Relaxed structures: F-43m CdTe(110) on P-4m2 InGaSb2(100) [zincblende (110)]

1 cell of CdTe(110) on 1 of InGaSb2(100), with [1-10] along [010]; the film is strained by −2.1% and −3.7% in the plane and +2.9% along its normal. The learned potential PET-MAD placed the film on the substrate, for up to three pairs of terminations. DFT then relaxed up to 6 Å on each side of the interface, with the rest of the substrate held and the rest of the film rigid, and the same atoms of each slab alone.

The interface (10 Cd, 5 Ga, 5 In, 10 Sb and 10 Te atoms), relaxed in r2SCAN+rVV10:
40
Lattice="4.4447 0 0 0 6.3882 0 0 0 57.6" pbc="T T F"
Sb 2.215 4.46 6.788
In 4.438 5.939 7.539
Sb 0.003 1.752 9.23
Ga 2.228 3.246 9.171
In 0 0 11.448
Sb 2.222 4.681 11.448
Sb 0 1.708 13.67
Ga 2.222 3.194 13.67
In 0 0 15.893
Sb 2.222 4.681 15.893
Sb 0 1.708 18.115
Ga 2.222 3.194 18.115
In 0 0 20.337
Sb 2.222 4.681 20.337
Sb 4.436 1.704 22.566
Ga 2.214 3.191 22.552
In 4.429 0.018 24.809
Sb 2.207 4.698 24.76
Ga 2.203 3.122 26.9
Sb 4.425 1.677 27.062
Te 2.2 4.574 29.175
Cd 4.422 6.314 29.195
Te 4.417 1.345 31.621
Cd 2.194 3.035 31.562
Te 2.192 4.521 33.958
Cd 4.414 6.21 33.959
Te 4.415 1.327 36.334
Cd 2.191 3.015 36.334
Te 2.192 4.521 38.709
Cd 4.414 6.21 38.71
Te 4.415 1.327 41.085
Cd 2.191 3.015 41.086
Te 2.192 4.521 43.461
Cd 4.414 6.21 43.461
Te 4.415 1.327 45.836
Cd 2.191 3.015 45.837
Te 2.19 4.591 48.14
Cd 4.413 6.306 48.308
Cd 2.193 2.536 49.969
Te 4.416 1.154 50.817

The strained slab of F-43m CdTe(110) alone (10 Cd and 10 Te atoms), relaxed in r2SCAN+rVV10:
20
Lattice="4.4447 0 0 0 6.3882 0 0 0 35.84" pbc="T T F"
Te 2.189 4.36 6.999
Cd 4.41 5.741 7.85
Cd 2.186 3.123 9.508
Te 4.407 1.406 9.678
Te 2.187 4.527 11.982
Cd 4.409 6.215 11.983
Te 4.409 1.333 14.358
Cd 2.186 3.021 14.358
Te 2.187 4.527 16.733
Cd 4.409 6.215 16.734
Te 4.409 1.333 19.109
Cd 2.186 3.021 19.11
Te 2.187 4.527 21.485
Cd 4.409 6.215 21.485
Te 4.409 1.333 23.86
Cd 2.186 3.021 23.861
Te 2.185 4.597 26.164
Cd 4.408 6.312 26.332
Cd 2.187 2.541 27.993
Te 4.41 1.16 28.841
